Relaxed surfaces of CO2 (R-3c)

Miller indices refer to the conventional cell with roughly a = 9.8 Å, c = 12.2 Å. A slab's termination, or an adsorbate's site, needn't be the most stable one. Unless it was free, the lattice is the bulk crystal's, which may come from another functional.

A (10-14) slab (32 C and 64 O atoms), relaxed in r2SCAN+rVV10:
96
Lattice="9.6717 0 0 0 11.8584 0 0 0 24.1135" pbc="T T F"
O 5.174 0.298 6.637
O 4.498 6.228 6.637
O 0.015 2.137 6.651
O 9.657 8.066 6.651
C 6.154 0.537 7.212
C 3.518 6.466 7.212
O 7.044 4.118 7.591
O 2.628 10.048 7.591
C 7.18 5.262 7.746
C 2.492 11.191 7.746
O 7.137 0.777 7.779
C 0.004 2.319 7.795
O 2.535 6.706 7.779
C 9.668 8.248 7.795
O 2.348 0.474 7.893
O 2.901 3.551 7.867
O 7.324 6.403 7.893
O 6.771 9.48 7.867
C 3.748 3.011 8.451
C 5.924 8.941 8.451
O 9.667 2.512 8.942
O 0.005 8.441 8.942
O 4.604 2.477 9.023
O 5.068 8.406 9.023
O 0.25 5.421 9.286
O 9.422 11.35 9.286
O 4.804 5.499 9.606
O 4.867 11.428 9.606
C 1.161 5.064 9.91
C 8.51 10.993 9.91
O 2.071 4.705 10.535
O 7.601 10.634 10.535
O 7.255 1.852 10.594
C 7.258 3.012 10.616
O 7.262 4.173 10.639
O 2.417 7.781 10.594
C 2.414 8.941 10.616
O 2.41 10.102 10.639
C 4.861 0.021 10.676
C 4.811 5.95 10.676
O 2.15 1.382 10.759
O 7.522 7.311 10.759
C 1.242 1.015 11.382
C 8.429 6.944 11.382
O 4.853 0.47 11.744
O 4.819 6.4 11.744
O 0.334 0.648 12.006
O 9.337 6.577 12.006
O 4.502 3.427 12.107
O 5.17 9.356 12.107
O 9.655 3.605 12.369
O 0.017 9.534 12.369
C 3.594 3.06 12.731
C 6.078 8.99 12.731
O 2.686 2.693 13.354
C 9.647 4.054 13.438
O 6.985 8.622 13.354
C 0.025 9.983 13.438
C 7.249 1.063 13.498
O 7.252 2.223 13.52
O 2.426 5.832 13.474
C 2.422 6.992 13.498
O 2.419 8.152 13.52
O 7.246 11.761 13.474
O 6.907 5.299 13.579
O 2.765 11.229 13.579
C 5.997 4.94 14.204
C 3.675 10.869 14.204
O 9.64 4.505 14.508
O 0.032 10.434 14.508
O 5.086 4.583 14.828
O 4.586 10.512 14.828
O 0.232 1.598 15.09
O 9.44 7.528 15.09
O 4.841 1.563 15.171
O 4.831 7.492 15.171
C 1.088 1.064 15.663
C 8.584 6.993 15.663
O 1.935 0.524 16.247
O 2.488 3.601 16.221
O 7.737 6.454 16.247
O 7.183 9.53 16.221
C 4.832 1.757 16.319
O 7.371 3.298 16.334
C 4.84 7.686 16.319
O 2.301 9.227 16.334
C 2.344 4.742 16.367
C 7.328 10.672 16.367
O 2.208 5.886 16.523
O 7.464 11.815 16.523
C 8.354 3.538 16.902
C 1.318 9.468 16.902
O 4.821 1.938 17.462
O 9.334 3.777 17.476
O 4.851 7.867 17.462
O 0.338 9.706 17.476

A (01-12) slab (24 C and 48 O atoms), relaxed in r2SCAN+rVV10 with the first 34 atoms held:
72
Lattice="6.8616 0 0 0 9.6717 0 0 0 27.4457" pbc="T T F"
O 2.25 2.446 11.2
O 5.681 2.39 11.2
O 0.64 5.135 11.378
C 6.803 6.059 11.44
C 3.372 8.448 11.44
O 4.071 9.373 11.378
O 6.102 6.983 11.501
O 2.672 7.525 11.501
O 0.584 0 11.698
O 4.015 4.836 11.698
C 6.771 0 12.642
C 3.34 4.836 12.642
O 6.097 0 13.587
O 2.666 4.836 13.587
C 3.309 1.223 13.845
O 4.009 2.147 13.783
O 0.578 2.689 13.783
C 6.74 3.613 13.845
O 2.61 0.299 13.907
O 6.04 4.537 13.907
O 4.43 7.226 14.084
O 0.999 7.282 14.084
C 5.033 7.225 15.076
C 1.602 7.282 15.076
O 5.636 7.226 16.068
O 2.205 7.282 16.068
O 0.595 0.299 16.245
O 4.026 4.537 16.245
C 6.757 1.223 16.307
C 3.326 3.613 16.307
O 6.057 2.147 16.369
O 2.626 2.689 16.369
O 3.969 0 16.566
O 0.539 4.836 16.566
O 0.546 0.294 6.445
O 3.977 4.542 6.445
C 6.766 1.258 6.526
C 3.335 3.578 6.526
O 6.121 2.221 6.596
O 2.691 2.615 6.596
O 0.582 4.99 6.865
O 4.012 9.517 6.865
C 6.754 4.895 7.792
C 3.324 9.612 7.792
O 2.632 0.024 8.723
O 6.063 4.811 8.723
O 4.005 6.978 8.827
O 0.574 7.53 8.827
C 3.336 6.037 8.956
C 6.767 8.47 8.956
O 2.663 5.101 9.081
O 6.094 9.407 9.081
O 4.467 2.355 9.222
O 1.036 2.481 9.222
C 5.074 2.372 10.211
C 1.643 2.463 10.211
C 3.297 0.002 17.512
C 6.728 4.834 17.512
O 2.629 0.003 18.46
O 6.059 4.832 18.46
O 3.949 7.022 18.677
O 0.519 7.485 18.677
O 0.921 2.445 18.82
O 4.351 2.391 18.82
C 3.302 6.067 18.787
C 6.732 8.44 18.787
O 2.655 5.11 18.912
O 6.086 9.398 18.912
C 1.509 2.372 19.82
C 4.939 2.464 19.82
O 2.091 2.298 20.819
O 5.522 2.538 20.819

A (11-23) slab (32 C and 64 O atoms), relaxed in r2SCAN+rVV10 with the first 38 atoms held:
96
Lattice="6.8616 0 0 -0.0453 15.3023 0 0 0 25.7871" pbc="T T F"
O 4.071 2.411 10.916
O 0.584 2.796 11.125
O 4.43 10.406 11.089
O 0.999 10.459 11.071
C 3.372 1.555 11.269
O 2.666 7.982 11.377
O 2.672 0.698 11.621
O 6.102 0.185 11.794
O 6.04 7.8 11.776
C 6.771 3.097 12.02
C 6.74 6.904 12.011
C 5.033 10.721 12.029
C 1.602 10.775 12.011
C 6.757 14.592 12.029
O 0.578 6.009 12.247
O 0.595 13.695 12.264
O 4.009 5.495 12.419
O 3.969 13.514 12.663
C 3.309 4.639 12.771
O 6.097 3.397 12.915
O 5.636 11.037 12.969
O 2.205 11.09 12.952
O 2.61 3.782 13.124
C 3.295 13.814 13.558
O 4.026 8.544 13.993
O 0.999 1.289 14.147
O 4.43 1.237 14.165
O 0.539 8.929 14.201
C 3.326 7.688 14.346
O 2.621 14.115 14.454
O 2.626 6.831 14.698
O 6.057 6.318 14.87
O 5.995 13.933 14.852
C 1.602 1.606 15.088
C 5.033 1.552 15.106
C 6.757 5.422 15.106
C 6.726 9.23 15.097
C 6.694 13.037 15.088
O 3.885 1.442 6.537
C 3.235 1.752 7.443
O 3.971 11.623 7.755
O 1.061 4.658 7.946
O 4.532 4.445 7.999
O 0.521 12.225 8.008
C 3.301 10.755 8.136
O 2.567 2.056 8.347
O 2.628 9.885 8.505
O 6.102 1.791 8.652
O 6.156 9.476 8.659
C 6.764 0.868 8.876
C 1.654 4.814 8.93
C 6.793 8.534 8.886
C 6.705 12.405 8.931
C 5.11 4.67 8.979
O 0.567 7.585 9.102
O 0.521 15.238 9.087
O 3.927 14.706 9.195
O 4.001 7.405 9.568
C 3.278 13.849 9.635
O 2.251 4.977 9.914
O 6.025 12.597 9.854
O 5.692 4.902 9.957
O 2.625 12.994 10.068
C 3.335 7.694 10.473
O 0.591 4.526 15.35
O 0.531 12.143 15.333
O 3.962 11.659 15.434
O 3.988 4.351 15.828
C 3.334 10.788 15.873
O 2.203 1.919 16.03
O 5.638 1.862 16.046
O 6.049 9.541 15.987
O 2.712 9.914 16.318
C 3.287 4.636 16.708
O 4.355 7.299 17.129
O 4.004 14.66 17.05
O 0.866 7.437 17.176
O 0.511 14.984 17.283
C 3.33 13.798 17.439
O 2.587 4.921 17.589
O 2.662 12.934 17.831
C 4.859 7.864 18.01
O 5.914 12.171 18.018
O 6.118 4.785 18.106
C 1.491 7.629 18.137
C 6.716 15.184 18.222
C 6.718 3.804 18.276
C 6.736 11.38 18.251
O 0.459 2.83 18.46
O 0.692 10.597 18.493
O 4.004 2.437 18.614
O 5.359 8.431 18.89
C 3.322 1.569 18.972
O 2.113 7.815 19.097
O 6.109 0.067 19.162
O 2.644 0.702 19.342

A (10-11) slab (16 C and 32 O atoms), relaxed in r2SCAN+rVV10 with the first 17 atoms held:
48
Lattice="6.8616 0 0 -0.0453 6.8614 0 0 0 26.358" pbc="T T F"
C 3.372 5.191 10.68
O 6.142 0.715 11.325
O 2.655 1.153 11.339
O 2.672 4.584 11.378
O 6.102 4.202 11.763
C 6.803 3.507 12.375
O 0.64 2.812 12.987
O 4.015 2.828 13.425
O 0.999 6.245 13.371
O 4.43 6.206 13.411
C 5.078 0.047 14.11
C 1.648 0.088 14.07
C 3.34 3.498 14.09
O 2.25 0.791 14.769
O 5.681 0.751 14.809
O 2.666 4.168 14.756
O 6.04 4.185 15.193
O 3.97 2.839 6.387
O 4.525 6.227 6.51
O 1.087 6.271 6.462
C 3.344 3.482 7.12
C 1.721 0.082 7.2
C 5.157 0.06 7.23
O 2.699 4.123 7.844
O 2.309 0.77 7.93
O 5.747 0.762 7.943
O 6.115 4.078 8.238
C 6.799 3.427 8.91
O 0.628 2.771 9.576
O 4.048 2.379 9.944
O 4.071 5.794 9.976
O 0.563 6.228 9.981
C 3.351 1.766 10.641
C 6.806 0.041 10.654
C 6.721 3.499 15.837
O 0.54 2.815 16.483
O 4.038 2.42 16.769
O 4.026 5.866 16.814
O 0.536 6.29 16.889
C 3.348 1.837 17.499
C 3.351 5.262 17.54
C 6.781 0.068 17.597
O 2.665 1.257 18.235
O 6.121 0.699 18.313
O 2.679 4.661 18.272
O 5.948 4.233 18.745
C 6.708 3.61 19.37
O 0.597 2.998 20.003

A (01-15) slab (40 C and 80 O atoms), relaxed in r2SCAN+rVV10 with the first 48 atoms held:
120
Lattice="9.6717 0 0 4.8358 14.5182 0 0 0 25.9246" pbc="T T F"
O 6.983 7.095 10.777
O 14.209 14.307 10.79
O 2.39 6.597 10.919
O 9.672 8.426 11.042
C 8.448 0.427 11.083
C 6.059 7.734 11.07
C 4.836 11.339 11.077
O 9.672 14.253 11.111
O 2.446 1.564 11.234
O 7.525 1.066 11.376
O 5.135 8.372 11.363
C 2.389 5.696 11.652
O 5.135 3.021 11.941
O 7.525 10.327 11.927
O 12.117 9.829 12.07
C 4.836 0.053 12.227
C 6.059 3.659 12.234
C 8.448 10.966 12.22
O 4.836 11.658 12.192
O 9.672 2.967 12.261
O 2.39 4.796 12.384
O 6.983 4.298 12.526
O 9.373 11.604 12.513
C 12.118 8.929 12.802
O 9.373 6.254 13.091
O 6.983 13.559 13.078
O 12.062 13.061 13.22
O 4.836 0.372 13.343
C 9.672 3.286 13.377
O 4.836 6.199 13.412
C 8.448 6.891 13.384
C 6.059 14.198 13.37
O 12.117 8.028 13.534
O 0.299 0.318 13.663
O 7.525 7.53 13.677
C 12.061 12.161 13.952
O 2.689 2.273 14.228
O 5.135 9.486 14.241
O 7.282 1.775 14.37
C 3.613 2.912 14.521
O 9.672 3.604 14.493
C 4.836 6.518 14.527
C 6.059 10.124 14.534
O 9.672 9.431 14.562
O 12.062 11.26 14.685
O 4.537 3.55 14.814
O 6.983 10.763 14.827
C 7.282 0.875 15.103
O 9.684 1.421 6.681
O 10.129 4.658 7.391
O 7.081 11.338 7.58
O 5.138 4.818 7.685
C 11.048 5.317 7.658
C 9.66 1.714 7.8
O 2.299 5.973 7.909
C 7.187 10.437 8.304
O 6.832 0.677 8.436
O 4.523 8.069 8.437
O 2.404 0.015 8.629
C 3.54 8.603 8.748
C 5.949 1.359 8.759
C 4.969 5.045 8.808
O 9.6 7.667 8.85
O 9.635 2.008 8.926
O 12.23 9.146 9.046
O 7.296 9.531 9.021
O 5.061 2.037 9.07
C 7.22 13.681 9.417
O 9.901 11.255 9.511
O 7.529 3.978 9.567
O 2.448 3.359 9.762
C 8.482 4.534 9.931
O 4.806 5.275 9.937
C 9.637 8.048 9.944
C 10.875 11.781 9.868
O 4.838 11.025 9.96
O 11.843 12.317 10.213
O 7.204 12.826 10.2
O 9.432 5.092 10.29
C 2.448 2.463 10.498
O 2.207 5.531 15.417
O 9.348 12.727 15.369
O 7.169 5.025 15.517
O 4.837 6.837 15.643
C 9.665 9.769 15.673
C 8.447 13.381 15.693
C 10.905 6.052 15.77
O 4.834 12.582 15.829
O 12.12 14.489 15.83
O 7.546 14.041 16.015
O 9.925 6.563 16.129
C 7.373 4.166 16.271
O 9.942 1.364 16.421
O 7.318 8.301 16.549
O 12.265 8.731 16.509
O 4.884 1.391 16.839
C 1.09 2.101 16.779
O 9.658 10.105 16.783
C 3.586 9.174 16.912
C 4.848 12.995 16.915
O 7.592 3.313 17.027
O 1.911 2.843 17.136
C 7.056 7.484 17.331
O 4.582 9.614 17.32
O 4.725 4.399 17.706
O 7.176 11.553 17.736
O 11.943 11.925 17.731
C 4.579 1.495 17.958
C 4.051 5.301 17.989
C 10.96 12.481 17.998
O 4.863 13.405 17.999
O 6.795 6.667 18.112
O 3.375 6.199 18.277
O 9.974 13.027 18.278
C 7.324 10.661 18.464
O 7.3 0.677 18.862
C 8.289 1.244 19.086
O 4.265 1.596 19.067
O 7.469 9.774 19.198
O 9.27 1.816 19.322

A (01-11) slab (40 C and 80 O atoms), relaxed in r2SCAN+rVV10 with the first 48 atoms held:
120
Lattice="9.6717 0 0 -4.8358 14.6035 0 0 0 25.6853" pbc="T T F"
C -1.223 6.134 10.626
C 0 9.799 10.606
C 1.223 13.465 10.586
O -0.299 5.454 10.801
O 2.147 12.784 10.761
O 4.836 5.614 11.084
C 2.447 0.88 11.178
O 2.39 3.877 11.171
O -2.446 12.487 11.185
O 0 10.75 11.272
O 6.983 3.58 11.595
O 4.537 10.91 11.555
C 4.836 6.565 11.75
C 3.613 10.23 11.729
C 6.059 2.9 11.77
O 5.135 2.22 11.944
O 2.689 9.549 11.905
O 0 2.38 12.228
O 2.446 0.643 12.314
O -2.39 9.252 12.329
C -2.447 12.249 12.322
O 4.836 7.515 12.415
O 7.525 0.346 12.738
O 0.299 7.675 12.699
C 0 3.33 12.893
C 1.223 6.995 12.873
C 3.613 14.269 12.914
O 2.147 6.315 13.048
O 4.537 13.589 13.088
O 0 13.749 13.371
O 7.226 6.018 13.473
C -2.389 9.015 13.465
O -2.446 12.012 13.458
O 0 4.281 13.559
O 4.537 4.441 13.842
O 2.147 11.715 13.882
C 4.836 0.096 14.037
C 3.613 3.761 14.017
C 1.223 11.034 14.057
O 2.689 3.08 14.192
O 0.299 10.354 14.232
O 4.836 10.514 14.515
O 7.282 2.783 14.616
C 7.225 5.78 14.609
O -2.39 8.777 14.601
O 4.836 1.046 14.702
O 0.299 1.206 14.986
O 2.689 8.48 15.025
O 0.043 4.048 6.612
O 2.438 10.942 6.779
O 2.29 1.75 6.997
C 1.298 1.178 7.173
C -0.032 5.026 7.231
O 0.301 0.602 7.336
O 5.055 0.611 7.647
O -0.121 6.015 7.834
O 2.523 7.63 7.788
C 2.421 10.646 7.898
O 5.104 5.805 8.091
O -2.156 13.231 8.143
C 4.902 1.592 8.247
C 6.04 5.156 8.3
C -1.202 12.587 8.282
O -0.247 11.939 8.412
O 6.988 4.508 8.491
O 4.706 12.227 8.744
O 4.764 2.582 8.84
O 2.269 4.374 8.906
C 2.492 7.375 8.918
O 2.403 10.349 9.023
O -0.272 2.748 9.341
O -2.683 10.088 9.274
C 8.463 2.073 9.443
C 6.071 9.395 9.422
O 7.521 1.398 9.538
C 4.79 13.136 9.459
O 5.149 8.701 9.555
O -0.003 8.854 9.935
O 2.453 1.116 10.042
C 2.328 4.127 10.038
O 2.463 7.119 10.052
O 4.865 14.05 10.171
O -2.152 6.806 10.443
O 0.295 14.139 10.413
C 1.234 0.538 15.154
C 3.645 7.833 15.159
C 4.842 11.464 15.183
O 4.597 7.188 15.303
O -2.671 14.472 15.33
O -0.022 7.226 15.614
C 7.361 2.514 15.745
O 7.219 5.549 15.745
O 2.348 14.122 15.683
O 4.85 12.41 15.853
O 2.184 5.27 16.221
O -0.301 12.549 16.246
C 0.05 8.148 16.316
C 1.226 4.626 16.363
C -1.228 11.861 16.37
O 0.273 3.985 16.515
O -2.153 11.176 16.509
O 2.44 10.928 16.765
C 2.414 13.902 16.823
O 7.44 2.242 16.868
O 4.925 4.047 16.934
O 0.132 9.065 17.021
O 2.672 2.111 17.274
O 5.076 9.337 17.372
C 3.629 1.482 17.483
C 4.796 5.056 17.496
C 6.038 8.697 17.5
O 6.997 8.061 17.64
O 4.572 0.848 17.709
C 2.417 10.616 17.886
O 2.487 13.68 17.958
O 4.652 6.055 18.066
O -0.299 6.196 18.464
C -1.273 5.578 18.605
O 7.433 4.958 18.765
O 2.393 10.307 19.001

A (0001) slab (24 C and 48 O atoms), relaxed in r2SCAN+rVV10 with the first 32 atoms held:
72
Lattice="9.6717 0 0 -4.8358 8.3759 0 0 0 25.6032" pbc="T T F"
O 0 5.584 10.498
C 7.225 0 10.661
C 1.223 2.119 10.661
C -3.613 6.257 10.661
O 4.836 2.792 10.825
O 0.299 2.652 11.118
O -2.689 6.791 11.118
O 2.39 7.309 11.118
C 0 5.584 11.658
O 4.537 0.14 12.198
O 7.282 3.859 12.198
O 2.689 4.377 12.198
O 0 0 12.491
C 3.613 0.673 12.655
C 7.282 2.792 12.655
C 3.613 4.911 12.655
O 0 5.584 12.818
O 2.689 1.207 13.112
O 7.282 1.725 13.112
O 4.537 5.444 13.112
C 0 0 13.652
O 0.299 2.932 14.192
O -2.446 6.651 14.192
O 2.147 7.169 14.192
O 4.836 2.792 14.485
C 1.223 3.465 14.649
C -2.447 5.584 14.649
C 1.223 7.703 14.649
O 0 0 14.812
O 2.147 3.999 15.106
O -2.446 4.517 15.106
O 0.299 8.236 15.106
O 0 0 6.668
C 0 0 7.825
O -0.416 2.987 8.176
O 2.457 6.522 8.176
O -2.041 7.242 8.176
O 4.836 2.792 8.504
C -1.313 3.521 8.685
C 2.444 5.478 8.685
C -1.13 7.753 8.685
O 0 0 8.989
O -2.211 4.061 9.181
O 2.425 4.43 9.181
O -0.213 8.261 9.181
C 4.836 2.792 9.662
O 7.227 1.066 10.202
O 2.145 1.584 10.202
O 5.135 5.726 10.202
C 4.836 2.792 15.644
O 2.503 1.091 16.21
O 7.475 1.623 16.21
O 4.529 5.662 16.21
O 0 5.584 16.616
C 2.301 0.061 16.703
C 8.469 1.962 16.703
C 3.738 6.353 16.703
O 4.836 2.792 16.804
O -0.205 2.29 17.199
O 2.955 7.054 17.199
O -2.75 7.408 17.199
C 0 5.584 17.779
O 4.923 0.027 18.063
O 2.397 4.099 18.063
O 7.187 4.25 18.063
C 5.633 0.758 18.617
C 2.675 3.118 18.617
C 6.199 4.5 18.617
O 0 5.584 18.937
O 6.348 1.484 19.174
O 2.947 2.137 19.174
O 5.213 4.756 19.174

A (02-21) slab (24 C and 48 O atoms), relaxed in r2SCAN+rVV10 with the first 28 atoms held:
72
Lattice="9.6717 0 0 -4.8358 8.4497 0 0 0 25.4314" pbc="T T F"
O 4.836 7.391 10.463
O 2.446 2.781 10.676
C 0 0.037 10.846
O 2.39 5.742 11.016
O 0 1.132 11.23
O 5.135 1.363 11.459
O -2.689 5.571 11.505
C 6.059 0.755 11.811
C 2.447 2.859 11.834
C 6.059 4.964 11.858
O 6.983 0.147 12.164
O 5.135 4.356 12.21
O 0 4.587 12.439
O -2.446 8.426 12.653
C 0 5.682 12.823
O 2.446 2.938 12.992
O 0 6.777 13.206
O 4.537 7.008 13.435
O 7.525 2.767 13.481
C 2.389 0.055 13.811
C -1.223 2.159 13.834
C 3.613 6.401 13.787
O 2.689 5.793 14.14
O -0.299 1.552 14.186
O 4.836 1.783 14.415
O -2.39 5.622 14.629
C 4.836 2.878 14.799
O 2.39 0.134 14.969
O -0.001 4.661 6.567
O 7.33 0.244 6.805
C -0.045 5.773 6.893
O -0.1 6.892 7.201
O 5.102 6.828 7.51
O 2.211 2.621 7.561
C 1.234 2.09 7.883
C 6.029 6.234 7.867
C 7.314 0.16 7.959
O 0.252 1.55 8.196
O -2.703 5.635 8.207
O 4.963 1.798 8.443
O 2.241 5.615 8.703
C 4.834 2.888 8.817
O 7.298 0.082 9.12
O 4.718 3.986 9.179
O -2.144 8.361 9.442
O -0.268 4.165 9.556
C -1.223 3.569 9.833
C -1.227 7.766 9.833
C 2.315 5.68 9.858
O 7.488 2.972 10.101
O -0.312 7.168 10.222
O 4.824 3.973 15.18
O 0.304 4.201 15.493
O 2.193 8.367 15.524
C 1.231 3.58 15.812
C -2.309 5.654 15.789
C 1.211 7.822 15.823
O 2.156 2.96 16.142
O 0.234 7.281 16.135
O 7.181 2.782 16.481
O 4.95 7.36 16.473
C 0.009 0.011 16.826
O -2.229 5.685 16.944
O -0.108 1.105 17.193
O 2.655 5.663 17.393
O 4.562 1.467 17.451
C 7.216 2.777 17.644
C 3.609 0.87 17.747
C 3.616 5.121 17.764
O 2.665 0.277 18.06
O 4.564 4.581 18.152
O 7.259 2.762 18.801

A (12-32) slab (32 C and 64 O atoms), relaxed in r2SCAN+rVV10:
96
Lattice="9.7357 0 0 0.0638 11.8582 0 0 0 25.0067" pbc="T T F"
O 6.589 11.372 6.808
O 3.588 3.562 7.523
C 3.571 4.725 7.529
O 3.562 5.884 7.518
O 3.809 9.02 7.689
O 8.923 9.381 7.733
O 8.332 6.241 7.769
O 3.476 0.427 7.852
O 8.86 3.19 7.916
C 6.374 10.927 7.854
C 7.36 6.76 8.13
C 0.173 9.8 8.178
C 2.514 0.877 8.313
C 0.038 3.783 8.317
O 6.38 7.279 8.477
O 1.16 10.232 8.609
O 0.963 4.366 8.707
O 1.542 1.33 8.766
C 3.841 8.743 8.814
O 6.165 10.477 8.908
O 6.132 1.832 8.983
C 6.133 2.992 8.998
O 6.133 4.153 9.006
O 1.143 7.337 9.334
O 3.874 8.468 9.943
O 8.667 11.734 10.042
C 8.616 0.988 10.378
C 1.224 7.001 10.44
O 3.87 5.504 10.527
O 3.527 2.553 10.63
O 8.241 8.522 10.564
O 8.629 2.099 10.709
O 8.578 5.186 10.699
O 4.02 11.457 10.727
C 4.873 5.918 10.941
C 2.541 2.948 11.099
C 7.303 8.861 11.157
C 5.023 11.833 11.17
O 5.877 6.327 11.352
O 1.303 6.662 11.549
O 5.965 0.351 11.613
O 1.553 3.343 11.562
O 1.313 9.773 11.642
C 8.649 4.879 11.816
O 6.368 9.203 11.756
C 1.319 10.925 11.777
O 1.256 0.221 11.906
O 6.075 3.395 12.074
O 8.72 4.571 12.933
O 3.804 7.745 13.101
C 6.146 3.087 13.191
C 3.804 8.899 13.229
O 8.491 10.621 13.251
O 3.506 4.623 13.444
O 8.83 7.615 13.393
O 3.81 10.051 13.365
O 3.756 1.304 13.458
O 8.918 1.639 13.655
C 0.1 7.991 13.837
C 2.518 5.018 13.908
C 7.556 10.963 13.85
C 0.186 2.048 14.066
O 6.217 2.78 14.307
O 6.166 5.867 14.297
O 1.103 8.367 14.279
O 1.532 5.413 14.377
O 6.618 11.302 14.442
O 1.189 2.462 14.48
C 3.835 0.965 14.566
C 6.179 6.978 14.628
O 6.191 8.09 14.965
O 1.249 11.356 15.063
O 3.916 0.629 15.673
O 8.661 3.812 16.001
C 8.662 4.974 16.008
O 8.663 6.133 16.024
O 8.694 9.347 16.099
O 3.517 6.636 16.241
C 1.282 11.081 16.193
O 4.097 3.599 16.299
O 3.963 9.592 16.398
O 8.415 0.687 16.529
C 5.021 4.183 16.69
C 2.545 7.088 16.693
C 4.95 10.024 16.828
C 7.435 1.205 16.876
O 5.934 4.776 17.091
O 6.463 1.725 17.237
O 1.583 7.539 17.155
C 8.485 8.897 17.152
O 5.936 10.443 17.274
O 1.314 10.804 17.318
O 1.497 2.082 17.489
C 1.489 3.241 17.477
O 1.472 4.404 17.484
O 8.27 8.452 18.199

A (11-20) slab (24 C and 48 O atoms), relaxed in r2SCAN+rVV10:
72
Lattice="6.8616 0 0 0.0905 9.7352 0 0 0 27.5275" pbc="T T F"
O 2.815 3.945 6.413
C 3.442 4.922 6.452
O 4.051 5.909 6.474
O 4.208 1.063 6.777
O 6.221 3.693 6.855
C 3.467 1.116 7.664
C 0.052 3.757 7.781
O 2.712 1.162 8.549
O 0.758 3.827 8.703
O 4.649 8.318 8.847
C 5.22 7.309 8.905
O 1.134 8.3 8.937
O 5.796 6.303 8.956
O 2.406 6.359 9.014
C 1.771 7.33 8.987
O 6.252 1.229 9.159
O 4.107 3.741 9.176
C 0.075 1.228 10.095
C 3.428 3.665 10.114
O 0.761 1.226 11.033
O 2.749 3.592 11.053
O 4.107 0.952 11.3
O 2.896 8.766 11.317
C 3.546 9.728 11.31
O 6.211 3.872 11.352
C 6.873 4.825 11.359
O 0.673 5.778 11.365
O 6.194 8.462 11.637
O 4.228 6.107 11.661
C 3.511 6.045 12.571
C 6.905 8.517 12.554
O 2.792 5.985 13.481
O 0.755 8.569 13.468
O 2.339 1.409 13.736
C 1.736 2.401 13.728
O 1.134 3.393 13.722
O 5.77 1.409 13.791
C 5.167 2.401 13.799
O 4.564 3.393 13.805
O 6.223 5.985 14.047
O 4.186 8.569 14.059
C 0.08 6.045 14.956
C 3.474 8.517 14.974
O 0.797 6.107 15.867
O 2.763 8.462 15.89
O 0.676 0.952 16.227
O 2.78 3.872 16.176
C 3.442 4.825 16.169
O 4.104 5.778 16.162
O 6.326 8.766 16.211
C 0.115 9.728 16.218
O 4.192 1.226 16.494
O 6.18 3.592 16.475
C 3.506 1.228 17.432
C 6.859 3.665 17.414
O 2.822 1.229 18.368
O 0.676 3.741 18.351
O 5.837 6.359 18.514
C 5.201 7.33 18.541
O 2.365 6.303 18.572
C 1.789 7.309 18.622
O 4.565 8.3 18.59
O 1.218 8.318 18.681
O 4.188 3.827 18.825
O 6.143 1.162 18.978
C 3.483 3.757 19.747
C 0.036 1.116 19.864
O 2.79 3.693 20.673
O 0.777 1.063 20.751
O 6.245 3.945 21.114
C 6.873 4.922 21.076
O 0.621 5.909 21.053

A (10-10) slab (32 C and 64 O atoms), relaxed in r2SCAN+rVV10:
96
Lattice="9.6717 0 0 0 11.9627 0 0 0 23.8106" pbc="T T F"
O 7.107 0.966 6.593
O 7.042 4.438 6.566
O 2.564 6.947 6.593
O 2.629 10.419 6.566
C 6.15 4.951 7.097
C 3.521 10.932 7.097
O 9.659 2.677 7.545
O 0.012 8.658 7.545
C 0.084 3.834 7.561
O 0.195 4.989 7.562
O 5.246 5.47 7.612
C 9.588 9.816 7.561
O 9.476 10.971 7.562
O 4.426 11.452 7.612
C 7.157 0.772 7.733
C 2.515 6.753 7.733
O 4.67 2.564 7.949
O 5.002 8.545 7.949
C 3.703 2.999 8.419
C 5.968 8.98 8.419
O 7.2 0.568 8.878
O 2.727 3.439 8.87
O 2.471 6.549 8.878
O 6.945 9.421 8.87
O 2.014 0.545 9.212
O 7.657 6.526 9.212
O 7.386 3.49 9.459
O 2.286 9.472 9.459
C 1.133 1.04 9.782
C 8.538 7.022 9.782
O 0.254 1.54 10.351
O 9.418 7.521 10.351
O 4.73 1.09 10.542
C 7.308 3.005 10.51
O 4.862 4.752 10.541
C 4.901 5.912 10.542
O 4.941 7.071 10.542
C 2.363 8.987 10.51
O 4.81 10.733 10.541
C 4.771 11.894 10.542
O 0.363 4.613 10.601
O 9.309 10.594 10.601
C 1.281 5.027 11.177
C 8.391 11.008 11.177
O 7.228 2.523 11.563
O 2.443 8.504 11.563
O 2.199 5.44 11.755
O 7.473 11.422 11.755
O 2.637 2.535 12.056
O 7.034 8.516 12.056
O 7.279 5.452 12.247
O 2.392 11.434 12.247
C 3.555 2.948 12.634
C 6.117 8.929 12.634
O 4.473 3.362 13.21
O 5.198 9.344 13.21
O 9.566 0.904 13.268
C 9.607 2.063 13.268
O 9.646 3.224 13.27
C 7.199 4.97 13.301
O 0.105 6.885 13.268
C 0.065 8.044 13.268
O 0.026 9.205 13.27
C 2.473 10.951 13.301
O 5.09 0.454 13.459
O 4.582 6.436 13.459
C 5.969 0.953 14.029
C 3.703 6.935 14.029
O 7.122 4.485 14.352
O 2.55 10.466 14.352
O 6.85 1.449 14.599
O 2.822 7.43 14.599
O 2.364 1.426 14.932
O 2.109 4.536 14.941
O 7.307 7.407 14.932
O 7.563 10.517 14.941
C 1.133 4.976 15.392
C 8.539 10.958 15.392
O 0.166 5.411 15.862
O 9.506 11.393 15.862
C 2.321 1.222 16.078
C 7.351 7.203 16.078
O 9.262 2.505 16.198
O 4.64 2.986 16.249
C 4.752 4.141 16.249
O 0.41 8.486 16.198
O 5.031 8.967 16.249
C 4.92 10.122 16.249
O 4.848 5.298 16.265
O 4.823 11.279 16.265
C 8.357 3.024 16.714
C 1.314 9.006 16.714
O 2.271 1.028 17.218
O 7.465 3.537 17.245
O 7.4 7.009 17.218
O 2.206 9.519 17.245
